Relaxed structures from a DFT study of the Al adatom on fcc Al(331)

They can include metastable forms and reference structures, such as a clean host or a free molecule. Learned potentials proposed many of the starting structures, and made any amorphous part.

The clean face (Al11), relaxed in r2SCAN with the first 5 atoms held:
11
Lattice="2.8248 0 0 1.4124 6.1565 0 0 0 24" pbc="T T F"
Al 1.412 4.212 6.5
Al 2.825 1.944 7.416
Al 2.825 5.832 8.333
Al 1.412 3.564 9.249
Al 2.825 1.296 10.166
Al 2.825 5.165 11.108
Al 1.412 2.908 12.029
Al 2.825 0.622 12.918
Al 2.825 4.523 13.948
Al 1.412 2.292 14.757
Al 2.825 0.092 15.657

A slab (Al77), relaxed in r2SCAN with the first 35 atoms held:
77
Lattice="9.8868 6.1565 0 -9.8868 6.1565 0 0 0 24" pbc="T T F"
Al -4.237 4.212 6.5
Al -1.412 4.212 6.5
Al 1.412 4.212 6.5
Al 4.237 4.212 6.5
Al -2.825 10.369 6.5
Al 0 10.369 6.5
Al 2.825 10.369 6.5
Al -2.825 1.944 7.416
Al 0 1.944 7.416
Al 2.825 1.944 7.416
Al -4.237 8.101 7.416
Al -1.412 8.101 7.416
Al 1.412 8.101 7.416
Al 4.237 8.101 7.416
Al -8.474 5.833 8.333
Al -5.65 5.833 8.333
Al -2.825 5.833 8.333
Al 0 5.832 8.333
Al 2.825 5.832 8.333
Al 5.65 5.832 8.333
Al 8.474 5.832 8.333
Al -4.237 3.564 9.249
Al -1.412 3.564 9.249
Al 1.412 3.564 9.249
Al 4.237 3.564 9.249
Al -2.825 9.721 9.249
Al 0 9.721 9.249
Al 2.825 9.721 9.249
Al 0 1.296 10.166
Al -7.062 7.453 10.166
Al -4.237 7.453 10.166
Al -1.412 7.453 10.166
Al 1.412 7.453 10.166
Al 4.237 7.453 10.166
Al 7.062 7.453 10.166
Al -5.65 5.163 11.098
Al -2.825 5.163 11.098
Al 0 5.163 11.098
Al 2.825 5.163 11.098
Al 5.65 5.163 11.098
Al -1.412 11.32 11.098
Al 1.412 11.32 11.098
Al -4.237 2.901 12.008
Al -1.412 2.901 12.008
Al 1.412 2.902 12.008
Al 4.237 2.902 12.008
Al -2.825 9.058 12.008
Al 0 9.058 12.008
Al 2.825 9.058 12.008
Al 0 0.617 12.899
Al -7.062 6.773 12.899
Al -4.237 6.773 12.899
Al -1.412 6.773 12.899
Al 1.412 6.773 12.899
Al 4.237 6.773 12.899
Al 7.062 6.773 12.899
Al -5.65 4.519 13.921
Al -2.825 4.519 13.921
Al 0 4.519 13.921
Al 2.825 4.519 13.921
Al 5.65 4.519 13.921
Al -1.412 10.676 13.921
Al 1.412 10.676 13.921
Al -1.412 2.289 14.727
Al 1.412 2.289 14.727
Al -5.65 8.445 14.727
Al -2.825 8.445 14.727
Al 0 8.445 14.727
Al 2.825 8.445 14.727
Al 5.65 8.445 14.727
Al 0 0.085 15.609
Al -7.062 6.241 15.609
Al -4.237 6.241 15.609
Al -1.412 6.241 15.609
Al 1.412 6.241 15.609
Al 4.237 6.241 15.609
Al 7.062 6.241 15.609

A slab (Al78), relaxed in r2SCAN with the first 35 atoms held:
78
Lattice="9.8868 6.1565 0 -9.8868 6.1565 0 0 0 24" pbc="T T F"
Al -4.237 4.212 6.5
Al -1.412 4.212 6.5
Al 1.412 4.212 6.5
Al 4.237 4.212 6.5
Al -2.825 10.369 6.5
Al 0 10.369 6.5
Al 2.825 10.369 6.5
Al -2.825 1.944 7.416
Al 0 1.944 7.416
Al 2.825 1.944 7.416
Al -4.237 8.101 7.416
Al -1.412 8.101 7.416
Al 1.412 8.101 7.416
Al 4.237 8.101 7.416
Al -8.474 5.833 8.333
Al -5.65 5.833 8.333
Al -2.825 5.833 8.333
Al 0 5.832 8.333
Al 2.825 5.832 8.333
Al 5.65 5.832 8.333
Al 8.474 5.832 8.333
Al -4.237 3.564 9.249
Al -1.412 3.564 9.249
Al 1.412 3.564 9.249
Al 4.237 3.564 9.249
Al -2.825 9.721 9.249
Al 0 9.721 9.249
Al 2.825 9.721 9.249
Al 0 1.296 10.166
Al -7.062 7.453 10.166
Al -4.237 7.453 10.166
Al -1.412 7.453 10.166
Al 1.412 7.453 10.166
Al 4.237 7.453 10.166
Al 7.062 7.453 10.166
Al -5.659 5.163 11.108
Al -2.835 5.165 11.09
Al -0.007 5.164 11.073
Al 2.825 5.17 11.063
Al 5.656 5.164 11.073
Al -1.402 11.322 11.09
Al 1.421 11.32 11.108
Al -4.235 2.898 12.012
Al -1.416 2.897 11.994
Al 1.409 2.897 12.02
Al 4.241 2.897 12.021
Al 2.825 9.036 12.04
Al -2.822 9.053 11.994
Al -0.002 9.054 12.012
Al 0.015 0.617 12.899
Al -7.062 6.801 12.934
Al -4.253 6.773 12.9
Al -1.433 6.769 12.882
Al 1.392 6.756 12.895
Al 4.258 6.756 12.895
Al 7.082 6.769 12.882
Al 2.824 4.546 13.795
Al -2.851 4.497 13.902
Al -0.046 4.512 13.856
Al 5.695 4.512 13.857
Al -1.386 10.653 13.902
Al -5.663 4.467 13.953
Al 1.425 10.623 13.953
Al -1.412 2.282 14.714
Al -2.826 8.438 14.714
Al -0.01 8.409 14.742
Al 5.659 8.409 14.742
Al 1.389 2.339 14.816
Al 2.825 8.328 14.785
Al -5.627 8.496 14.818
Al 0.008 0.067 15.595
Al 1.334 6.131 15.643
Al 4.315 6.131 15.643
Al -7.062 6.227 15.603
Al -4.245 6.224 15.595
Al -1.455 6.211 15.581
Al 7.105 6.21 15.581
Al 2.823 4.029 16.472

A slab (Al78), relaxed in r2SCAN with the first 35 atoms held:
78
Lattice="9.8868 6.1565 0 -9.8868 6.1565 0 0 0 24" pbc="T T F"
Al -4.237 4.212 6.5
Al -1.412 4.212 6.5
Al 1.412 4.212 6.5
Al 4.237 4.212 6.5
Al -2.825 10.369 6.5
Al 0 10.369 6.5
Al 2.825 10.369 6.5
Al -2.825 1.944 7.416
Al 0 1.944 7.416
Al 2.825 1.944 7.416
Al -4.237 8.101 7.416
Al -1.412 8.101 7.416
Al 1.412 8.101 7.416
Al 4.237 8.101 7.416
Al -8.474 5.833 8.333
Al -5.65 5.833 8.333
Al -2.825 5.833 8.333
Al 0 5.832 8.333
Al 2.825 5.832 8.333
Al 5.65 5.832 8.333
Al 8.474 5.832 8.333
Al -4.237 3.564 9.249
Al -1.412 3.564 9.249
Al 1.412 3.564 9.249
Al 4.237 3.564 9.249
Al -2.825 9.721 9.249
Al 0 9.721 9.249
Al 2.825 9.721 9.249
Al 0 1.296 10.166
Al -7.062 7.453 10.166
Al -4.237 7.453 10.166
Al -1.412 7.453 10.166
Al 1.412 7.453 10.166
Al 4.237 7.453 10.166
Al 7.062 7.453 10.166
Al -5.649 5.166 11.094
Al -2.824 5.163 11.08
Al 0.002 5.157 11.095
Al 2.823 5.157 11.095
Al 5.648 5.163 11.08
Al -1.413 11.322 11.094
Al 1.413 11.317 11.094
Al -4.244 2.9 11.986
Al -1.42 2.895 11.989
Al 1.412 2.882 12.023
Al 4.245 2.895 11.989
Al -2.818 9.057 11.986
Al 0.007 9.06 12.013
Al 2.818 9.06 12.013
Al -0.021 0.608 12.904
Al -7.041 6.764 12.904
Al -4.21 6.775 12.866
Al -1.398 6.773 12.88
Al 1.413 6.769 12.893
Al 4.224 6.773 12.88
Al 7.035 6.775 12.866
Al -5.62 4.51 13.897
Al -2.808 4.506 13.874
Al -0.004 4.492 13.902
Al 2.83 4.493 13.901
Al 5.634 4.506 13.874
Al -1.44 10.667 13.897
Al 1.413 10.701 13.969
Al -1.466 2.274 14.703
Al -5.595 8.431 14.703
Al -2.797 8.444 14.697
Al 5.623 8.444 14.697
Al 0.009 8.451 14.728
Al 2.817 8.451 14.728
Al 1.413 2.255 14.763
Al -4.134 6.224 15.562
Al -1.38 6.226 15.582
Al 1.413 6.219 15.592
Al 4.206 6.226 15.582
Al 6.96 6.224 15.562
Al -6.862 6.177 15.659
Al 9.688 6.178 15.66
Al 1.414 1.277 17.265

A slab (Al78), relaxed in r2SCAN with the first 35 atoms held:
78
Lattice="9.8868 6.1565 0 -9.8868 6.1565 0 0 0 24" pbc="T T F"
Al -4.237 4.212 6.5
Al -1.412 4.212 6.5
Al 1.412 4.212 6.5
Al 4.237 4.212 6.5
Al -2.825 10.369 6.5
Al 0 10.369 6.5
Al 2.825 10.369 6.5
Al -2.825 1.944 7.416
Al 0 1.944 7.416
Al 2.825 1.944 7.416
Al -4.237 8.101 7.416
Al -1.412 8.101 7.416
Al 1.412 8.101 7.416
Al 4.237 8.101 7.416
Al -8.474 5.833 8.333
Al -5.65 5.833 8.333
Al -2.825 5.833 8.333
Al 0 5.832 8.333
Al 2.825 5.832 8.333
Al 5.65 5.832 8.333
Al 8.474 5.832 8.333
Al -4.237 3.564 9.249
Al -1.412 3.564 9.249
Al 1.412 3.564 9.249
Al 4.237 3.564 9.249
Al -2.825 9.721 9.249
Al 0 9.721 9.249
Al 2.825 9.721 9.249
Al 0 1.296 10.166
Al -7.062 7.453 10.166
Al -4.237 7.453 10.166
Al -1.412 7.453 10.166
Al 1.412 7.453 10.166
Al 4.237 7.453 10.166
Al 7.062 7.453 10.166
Al 2.814 5.167 11.034
Al 5.661 5.167 11.034
Al -5.65 5.178 11.108
Al -2.835 5.163 11.103
Al -0.017 5.168 11.085
Al -1.396 11.325 11.085
Al 1.422 11.319 11.103
Al -4.231 2.89 12.02
Al -1.413 2.894 12
Al 1.407 2.894 12.024
Al 4.237 2.885 11.988
Al 2.818 9.046 12.021
Al -2.82 9.051 12.024
Al 0.001 9.051 12
Al 0.029 0.618 12.892
Al -7.07 6.787 12.934
Al -4.229 6.787 12.935
Al -1.442 6.775 12.891
Al 1.39 6.758 12.883
Al 4.237 6.756 12.875
Al 7.085 6.758 12.883
Al 2.838 4.56 13.754
Al 5.638 4.56 13.754
Al -5.649 4.474 13.937
Al -2.852 4.455 13.947
Al -0.052 4.497 13.863
Al 1.439 10.611 13.948
Al -1.361 10.654 13.863
Al -1.403 2.249 14.735
Al 2.828 8.312 14.732
Al 5.648 8.313 14.729
Al -0.009 8.405 14.735
Al -5.649 8.469 14.721
Al 1.416 2.34 14.86
Al -2.829 8.497 14.861
Al 0.021 0.051 15.576
Al 1.348 6.11 15.615
Al 7.125 6.112 15.615
Al -7.05 6.217 15.605
Al -4.249 6.217 15.605
Al -1.434 6.208 15.574
Al 2.904 4.055 16.404
Al 5.568 4.06 16.403

The clean face (Al15), relaxed in r2SCAN with the first 9 atoms held:
15
Lattice="2.8248 0 0 1.4124 6.1565 0 0 0 28" pbc="T T F"
Al 1.412 0.972 6.5
Al 1.412 4.86 7.416
Al 2.825 2.592 8.333
Al 1.412 0.324 9.249
Al 1.412 4.212 10.166
Al 2.825 1.944 11.082
Al 2.825 5.832 11.999
Al 1.412 3.564 12.915
Al 2.825 1.296 13.832
Al 2.825 5.169 14.785
Al 1.412 2.918 15.683
Al 2.825 0.637 16.565
Al 2.825 4.518 17.582
Al 1.412 2.294 18.408
Al 2.825 0.079 19.283

A slab (Al135), relaxed in r2SCAN with the first 81 atoms held:
135
Lattice="12.7116 -6.1565 0 0 12.3131 0 0 0 28" pbc="T T F"
Al 11.299 -5.184 6.5
Al 1.412 0.972 6.5
Al 4.237 0.972 6.5
Al 7.062 0.972 6.5
Al 9.887 0.972 6.5
Al 0 7.129 6.5
Al 2.825 7.129 6.5
Al 5.65 7.129 6.5
Al 8.474 7.129 6.5
Al 2.825 -1.296 7.416
Al 5.65 -1.296 7.416
Al 8.474 -1.296 7.416
Al 11.299 -1.296 7.416
Al 1.412 4.86 7.416
Al 4.237 4.86 7.416
Al 7.062 4.86 7.416
Al 9.887 4.86 7.416
Al 0 11.017 7.416
Al 9.887 -3.564 8.333
Al 0 2.592 8.333
Al 2.825 2.592 8.333
Al 5.65 2.592 8.333
Al 8.474 2.592 8.333
Al 11.299 2.592 8.333
Al 1.412 8.749 8.333
Al 4.237 8.749 8.333
Al 7.062 8.749 8.333
Al 1.412 0.324 9.249
Al 4.237 0.324 9.249
Al 7.062 0.324 9.249
Al 9.887 0.324 9.249
Al 0 6.481 9.249
Al 2.825 6.481 9.249
Al 5.65 6.481 9.249
Al 8.474 6.481 9.249
Al 11.299 6.481 9.249
Al 5.65 -1.944 10.166
Al 8.474 -1.944 10.166
Al 11.299 -1.944 10.166
Al 1.412 4.212 10.166
Al 4.237 4.212 10.166
Al 7.062 4.212 10.166
Al 9.887 4.212 10.166
Al 0 10.369 10.166
Al 2.825 10.369 10.166
Al 9.887 -4.212 11.082
Al 0 1.944 11.082
Al 2.825 1.944 11.082
Al 5.65 1.944 11.082
Al 8.474 1.944 11.082
Al 11.299 1.944 11.082
Al 1.412 8.101 11.082
Al 4.237 8.101 11.082
Al 7.062 8.101 11.082
Al 1.412 -0.324 11.999
Al 4.237 -0.324 11.999
Al 7.062 -0.324 11.999
Al 9.887 -0.324 11.999
Al 0 5.832 11.999
Al 2.825 5.833 11.999
Al 5.65 5.832 11.999
Al 8.474 5.833 11.999
Al 11.299 5.833 11.999
Al 5.65 -2.592 12.915
Al 8.474 -2.592 12.915
Al 11.299 -2.592 12.915
Al 1.412 3.564 12.915
Al 4.237 3.564 12.915
Al 7.062 3.564 12.915
Al 9.887 3.564 12.915
Al 0 9.721 12.915
Al 2.825 9.721 12.915
Al 0 1.296 13.832
Al 2.825 1.296 13.832
Al 5.65 1.296 13.832
Al 8.474 1.296 13.832
Al 11.299 1.296 13.832
Al 1.412 7.453 13.832
Al 4.237 7.453 13.832
Al 7.062 7.453 13.832
Al 9.887 7.453 13.832
Al 4.237 -0.976 14.783
Al 7.062 -0.976 14.783
Al 9.887 -0.976 14.783
Al 0 5.18 14.783
Al 2.825 5.18 14.783
Al 5.65 5.18 14.783
Al 8.474 5.18 14.783
Al 11.299 5.18 14.783
Al 1.412 11.337 14.783
Al 8.474 -3.227 15.67
Al 11.299 -3.227 15.67
Al 1.412 2.93 15.67
Al 4.237 2.93 15.67
Al 7.062 2.93 15.67
Al 9.887 2.93 15.67
Al 0 9.086 15.67
Al 2.825 9.086 15.67
Al 5.65 9.086 15.67
Al 0 0.66 16.547
Al 2.825 0.66 16.547
Al 5.65 0.66 16.547
Al 8.474 0.66 16.547
Al 11.299 0.66 16.547
Al 1.412 6.816 16.547
Al 4.237 6.816 16.547
Al 7.062 6.816 16.547
Al 9.887 6.816 16.547
Al 4.237 -1.615 17.554
Al 7.062 -1.615 17.554
Al 9.887 -1.615 17.554
Al 0 4.542 17.554
Al 2.825 4.542 17.554
Al 5.65 4.542 17.554
Al 8.474 4.542 17.554
Al 11.299 4.542 17.554
Al 1.412 10.698 17.554
Al 8.474 -3.828 18.382
Al 11.299 -3.828 18.382
Al 1.412 2.328 18.382
Al 4.237 2.328 18.382
Al 7.062 2.328 18.382
Al 9.887 2.328 18.382
Al 0 8.485 18.382
Al 2.825 8.485 18.382
Al 5.65 8.485 18.382
Al 0 0.112 19.246
Al 2.825 0.112 19.246
Al 5.65 0.112 19.246
Al 8.474 0.112 19.246
Al 11.299 0.112 19.246
Al 1.412 6.269 19.246
Al 4.237 6.269 19.246
Al 7.062 6.269 19.246
Al 9.887 6.268 19.246

A slab (Al136), relaxed in r2SCAN with the first 81 atoms held:
136
Lattice="12.7116 -6.1565 0 0 12.3131 0 0 0 28" pbc="T T F"
Al 11.299 -5.184 6.5
Al 1.412 0.972 6.5
Al 4.237 0.972 6.5
Al 7.062 0.972 6.5
Al 9.887 0.972 6.5
Al 0 7.129 6.5
Al 2.825 7.129 6.5
Al 5.65 7.129 6.5
Al 8.474 7.129 6.5
Al 2.825 -1.296 7.416
Al 5.65 -1.296 7.416
Al 8.474 -1.296 7.416
Al 11.299 -1.296 7.416
Al 1.412 4.86 7.416
Al 4.237 4.86 7.416
Al 7.062 4.86 7.416
Al 9.887 4.86 7.416
Al 0 11.017 7.416
Al 9.887 -3.564 8.333
Al 0 2.592 8.333
Al 2.825 2.592 8.333
Al 5.65 2.592 8.333
Al 8.474 2.592 8.333
Al 11.299 2.592 8.333
Al 1.412 8.749 8.333
Al 4.237 8.749 8.333
Al 7.062 8.749 8.333
Al 1.412 0.324 9.249
Al 4.237 0.324 9.249
Al 7.062 0.324 9.249
Al 9.887 0.324 9.249
Al 0 6.481 9.249
Al 2.825 6.481 9.249
Al 5.65 6.481 9.249
Al 8.474 6.481 9.249
Al 11.299 6.481 9.249
Al 5.65 -1.944 10.166
Al 8.474 -1.944 10.166
Al 11.299 -1.944 10.166
Al 1.412 4.212 10.166
Al 4.237 4.212 10.166
Al 7.062 4.212 10.166
Al 9.887 4.212 10.166
Al 0 10.369 10.166
Al 2.825 10.369 10.166
Al 9.887 -4.212 11.082
Al 0 1.944 11.082
Al 2.825 1.944 11.082
Al 5.65 1.944 11.082
Al 8.474 1.944 11.082
Al 11.299 1.944 11.082
Al 1.412 8.101 11.082
Al 4.237 8.101 11.082
Al 7.062 8.101 11.082
Al 1.412 -0.324 11.999
Al 4.237 -0.324 11.999
Al 7.062 -0.324 11.999
Al 9.887 -0.324 11.999
Al 0 5.832 11.999
Al 2.825 5.833 11.999
Al 5.65 5.832 11.999
Al 8.474 5.833 11.999
Al 11.299 5.833 11.999
Al 5.65 -2.592 12.915
Al 8.474 -2.592 12.915
Al 11.299 -2.592 12.915
Al 1.412 3.564 12.915
Al 4.237 3.564 12.915
Al 7.062 3.564 12.915
Al 9.887 3.564 12.915
Al 0 9.721 12.915
Al 2.825 9.721 12.915
Al 0 1.296 13.832
Al 2.825 1.296 13.832
Al 5.65 1.296 13.832
Al 8.474 1.296 13.832
Al 11.299 1.296 13.832
Al 1.412 7.453 13.832
Al 4.237 7.453 13.832
Al 7.062 7.453 13.832
Al 9.887 7.453 13.832
Al 2.825 5.182 14.746
Al 4.226 -0.976 14.797
Al 7.047 -0.975 14.776
Al 9.873 -0.975 14.765
Al 12.7 -0.978 14.761
Al 5.661 5.179 14.761
Al 8.488 5.182 14.765
Al 11.314 5.181 14.776
Al 1.424 11.337 14.797
Al 8.467 -3.224 15.661
Al 11.29 -3.232 15.656
Al 1.406 2.921 15.688
Al 4.244 2.921 15.688
Al 7.071 2.925 15.656
Al 9.895 2.932 15.661
Al 0.004 9.091 15.666
Al 2.825 9.07 15.689
Al 5.645 9.091 15.666
Al 8.465 0.656 16.537
Al 11.285 0.662 16.528
Al 1.389 6.811 16.546
Al 4.26 6.811 16.546
Al 7.077 6.818 16.528
Al 9.896 6.812 16.537
Al 0.009 0.657 16.554
Al 2.825 0.685 16.596
Al 5.64 0.657 16.554
Al 2.825 4.584 17.427
Al 9.858 -1.618 17.52
Al 12.657 -1.614 17.497
Al 5.706 4.543 17.495
Al 8.504 4.539 17.519
Al 4.223 -1.65 17.597
Al 7.044 -1.628 17.551
Al 11.318 4.529 17.551
Al 1.428 10.662 17.597
Al 8.481 -3.833 18.365
Al 11.289 -3.828 18.37
Al 7.072 2.329 18.37
Al 9.881 2.323 18.365
Al 12.707 2.295 18.39
Al 2.825 8.372 18.433
Al 5.655 8.452 18.389
Al 1.379 2.385 18.479
Al 4.272 2.387 18.481
Al 0.002 0.11 19.244
Al 5.648 0.111 19.244
Al 8.461 0.102 19.235
Al 11.25 0.092 19.218
Al 7.112 6.248 19.218
Al 9.901 6.259 19.235
Al 2.825 0.113 19.257
Al 1.33 6.162 19.276
Al 4.322 6.16 19.275
Al 2.823 4.08 20.087

A slab (Al136), relaxed in r2SCAN with the first 81 atoms held:
136
Lattice="12.7116 -6.1565 0 0 12.3131 0 0 0 28" pbc="T T F"
Al 11.299 -5.184 6.5
Al 1.412 0.972 6.5
Al 4.237 0.972 6.5
Al 7.062 0.972 6.5
Al 9.887 0.972 6.5
Al 0 7.129 6.5
Al 2.825 7.129 6.5
Al 5.65 7.129 6.5
Al 8.474 7.129 6.5
Al 2.825 -1.296 7.416
Al 5.65 -1.296 7.416
Al 8.474 -1.296 7.416
Al 11.299 -1.296 7.416
Al 1.412 4.86 7.416
Al 4.237 4.86 7.416
Al 7.062 4.86 7.416
Al 9.887 4.86 7.416
Al 0 11.017 7.416
Al 9.887 -3.564 8.333
Al 0 2.592 8.333
Al 2.825 2.592 8.333
Al 5.65 2.592 8.333
Al 8.474 2.592 8.333
Al 11.299 2.592 8.333
Al 1.412 8.749 8.333
Al 4.237 8.749 8.333
Al 7.062 8.749 8.333
Al 1.412 0.324 9.249
Al 4.237 0.324 9.249
Al 7.062 0.324 9.249
Al 9.887 0.324 9.249
Al 0 6.481 9.249
Al 2.825 6.481 9.249
Al 5.65 6.481 9.249
Al 8.474 6.481 9.249
Al 11.299 6.481 9.249
Al 5.65 -1.944 10.166
Al 8.474 -1.944 10.166
Al 11.299 -1.944 10.166
Al 1.412 4.212 10.166
Al 4.237 4.212 10.166
Al 7.062 4.212 10.166
Al 9.887 4.212 10.166
Al 0 10.369 10.166
Al 2.825 10.369 10.166
Al 9.887 -4.212 11.082
Al 0 1.944 11.082
Al 2.825 1.944 11.082
Al 5.65 1.944 11.082
Al 8.474 1.944 11.082
Al 11.299 1.944 11.082
Al 1.412 8.101 11.082
Al 4.237 8.101 11.082
Al 7.062 8.101 11.082
Al 1.412 -0.324 11.999
Al 4.237 -0.324 11.999
Al 7.062 -0.324 11.999
Al 9.887 -0.324 11.999
Al 0 5.832 11.999
Al 2.825 5.833 11.999
Al 5.65 5.832 11.999
Al 8.474 5.833 11.999
Al 11.299 5.833 11.999
Al 5.65 -2.592 12.915
Al 8.474 -2.592 12.915
Al 11.299 -2.592 12.915
Al 1.412 3.564 12.915
Al 4.237 3.564 12.915
Al 7.062 3.564 12.915
Al 9.887 3.564 12.915
Al 0 9.721 12.915
Al 2.825 9.721 12.915
Al 0 1.296 13.832
Al 2.825 1.296 13.832
Al 5.65 1.296 13.832
Al 8.474 1.296 13.832
Al 11.299 1.296 13.832
Al 1.412 7.453 13.832
Al 4.237 7.453 13.832
Al 7.062 7.453 13.832
Al 9.887 7.453 13.832
Al 2.813 5.184 14.72
Al 5.662 5.184 14.72
Al 4.237 -0.972 14.796
Al 7.05 -0.981 14.796
Al 9.87 -0.976 14.775
Al 12.698 -0.98 14.759
Al 8.488 5.176 14.759
Al 11.316 5.181 14.775
Al 1.424 11.332 14.796
Al 8.475 -3.227 15.661
Al 11.293 -3.23 15.655
Al 1.412 2.924 15.688
Al 4.237 2.908 15.651
Al 7.062 2.924 15.689
Al 9.893 2.927 15.655
Al 0 9.086 15.661
Al 2.824 9.08 15.676
Al 5.651 9.08 15.676
Al 11.284 0.655 16.531
Al 1.396 6.814 16.537
Al 4.237 6.819 16.536
Al 7.078 6.814 16.537
Al 9.902 6.812 16.531
Al 0.014 0.661 16.552
Al 2.819 0.668 16.575
Al 5.655 0.668 16.575
Al 8.46 0.661 16.552
Al 2.832 4.6 17.399
Al 5.643 4.6 17.399
Al 9.857 -1.629 17.544
Al 12.665 -1.616 17.492
Al 8.521 4.541 17.492
Al 11.329 4.528 17.544
Al 7.036 -1.669 17.592
Al 4.237 -1.646 17.576
Al 1.438 10.644 17.592
Al 8.473 -3.864 18.384
Al 11.3 -3.836 18.369
Al 9.886 2.321 18.369
Al 4.237 2.352 18.382
Al 0.001 8.449 18.384
Al 2.839 8.358 18.404
Al 5.636 8.358 18.404
Al 1.41 2.4 18.509
Al 7.064 2.401 18.51
Al 0.017 0.105 19.233
Al 2.836 0.097 19.242
Al 5.638 0.097 19.242
Al 8.457 0.105 19.233
Al 11.271 0.091 19.22
Al 9.914 6.247 19.22
Al 1.345 6.158 19.269
Al 7.129 6.158 19.268
Al 2.896 4.124 20.047
Al 5.578 4.125 20.047

A slab (Al136), relaxed in r2SCAN with the first 81 atoms held:
136
Lattice="12.7116 -6.1565 0 0 12.3131 0 0 0 28" pbc="T T F"
Al 11.299 -5.184 6.5
Al 1.412 0.972 6.5
Al 4.237 0.972 6.5
Al 7.062 0.972 6.5
Al 9.887 0.972 6.5
Al 0 7.129 6.5
Al 2.825 7.129 6.5
Al 5.65 7.129 6.5
Al 8.474 7.129 6.5
Al 2.825 -1.296 7.416
Al 5.65 -1.296 7.416
Al 8.474 -1.296 7.416
Al 11.299 -1.296 7.416
Al 1.412 4.86 7.416
Al 4.237 4.86 7.416
Al 7.062 4.86 7.416
Al 9.887 4.86 7.416
Al 0 11.017 7.416
Al 9.887 -3.564 8.333
Al 0 2.592 8.333
Al 2.825 2.592 8.333
Al 5.65 2.592 8.333
Al 8.474 2.592 8.333
Al 11.299 2.592 8.333
Al 1.412 8.749 8.333
Al 4.237 8.749 8.333
Al 7.062 8.749 8.333
Al 1.412 0.324 9.249
Al 4.237 0.324 9.249
Al 7.062 0.324 9.249
Al 9.887 0.324 9.249
Al 0 6.481 9.249
Al 2.825 6.481 9.249
Al 5.65 6.481 9.249
Al 8.474 6.481 9.249
Al 11.299 6.481 9.249
Al 5.65 -1.944 10.166
Al 8.474 -1.944 10.166
Al 11.299 -1.944 10.166
Al 1.412 4.212 10.166
Al 4.237 4.212 10.166
Al 7.062 4.212 10.166
Al 9.887 4.212 10.166
Al 0 10.369 10.166
Al 2.825 10.369 10.166
Al 9.887 -4.212 11.082
Al 0 1.944 11.082
Al 2.825 1.944 11.082
Al 5.65 1.944 11.082
Al 8.474 1.944 11.082
Al 11.299 1.944 11.082
Al 1.412 8.101 11.082
Al 4.237 8.101 11.082
Al 7.062 8.101 11.082
Al 1.412 -0.324 11.999
Al 4.237 -0.324 11.999
Al 7.062 -0.324 11.999
Al 9.887 -0.324 11.999
Al 0 5.832 11.999
Al 2.825 5.833 11.999
Al 5.65 5.832 11.999
Al 8.474 5.833 11.999
Al 11.299 5.833 11.999
Al 5.65 -2.592 12.915
Al 8.474 -2.592 12.915
Al 11.299 -2.592 12.915
Al 1.412 3.564 12.915
Al 4.237 3.564 12.915
Al 7.062 3.564 12.915
Al 9.887 3.564 12.915
Al 0 9.721 12.915
Al 2.825 9.721 12.915
Al 0 1.296 13.832
Al 2.825 1.296 13.832
Al 5.65 1.296 13.832
Al 8.474 1.296 13.832
Al 11.299 1.296 13.832
Al 1.412 7.453 13.832
Al 4.237 7.453 13.832
Al 7.062 7.453 13.832
Al 9.887 7.453 13.832
Al 4.229 -0.971 14.789
Al 7.063 -0.973 14.773
Al 9.89 -0.977 14.775
Al 0.006 5.172 14.784
Al 2.819 5.172 14.785
Al 5.646 5.18 14.775
Al 8.474 5.184 14.773
Al 11.308 5.185 14.789
Al 1.412 11.342 14.786
Al 8.468 -3.225 15.657
Al 11.298 -3.23 15.657
Al 1.412 2.909 15.695
Al 4.238 2.927 15.657
Al 7.068 2.931 15.657
Al 9.897 2.932 15.666
Al 0.006 9.095 15.68
Al 2.819 9.095 15.68
Al 5.639 9.089 15.665
Al 5.662 0.665 16.527
Al 8.486 0.663 16.535
Al 11.307 0.654 16.544
Al 1.412 6.81 16.545
Al 4.229 6.81 16.544
Al 7.051 6.82 16.535
Al 9.874 6.822 16.527
Al 12.705 -5.491 16.581
Al 2.831 0.665 16.581
Al 7.069 -1.611 17.528
Al 9.89 -1.617 17.542
Al 5.646 4.54 17.542
Al 8.467 4.545 17.528
Al 4.24 -1.604 17.566
Al 12.709 -1.636 17.551
Al 2.828 4.52 17.551
Al 11.296 4.553 17.566
Al 1.412 10.726 17.602
Al 8.453 -3.822 18.361
Al 11.271 -3.841 18.38
Al 4.265 2.315 18.38
Al 7.084 2.334 18.361
Al 9.899 2.328 18.372
Al 0.004 8.483 18.382
Al 2.821 8.483 18.382
Al 5.637 8.485 18.372
Al 1.412 2.32 18.471
Al 5.72 0.114 19.215
Al 8.501 0.113 19.23
Al 11.31 0.105 19.241
Al 1.412 6.251 19.241
Al 4.227 6.261 19.241
Al 7.035 6.27 19.23
Al 9.816 6.271 19.216
Al 12.604 -6.089 19.342
Al 2.932 0.067 19.343
Al 1.412 1.424 21.023
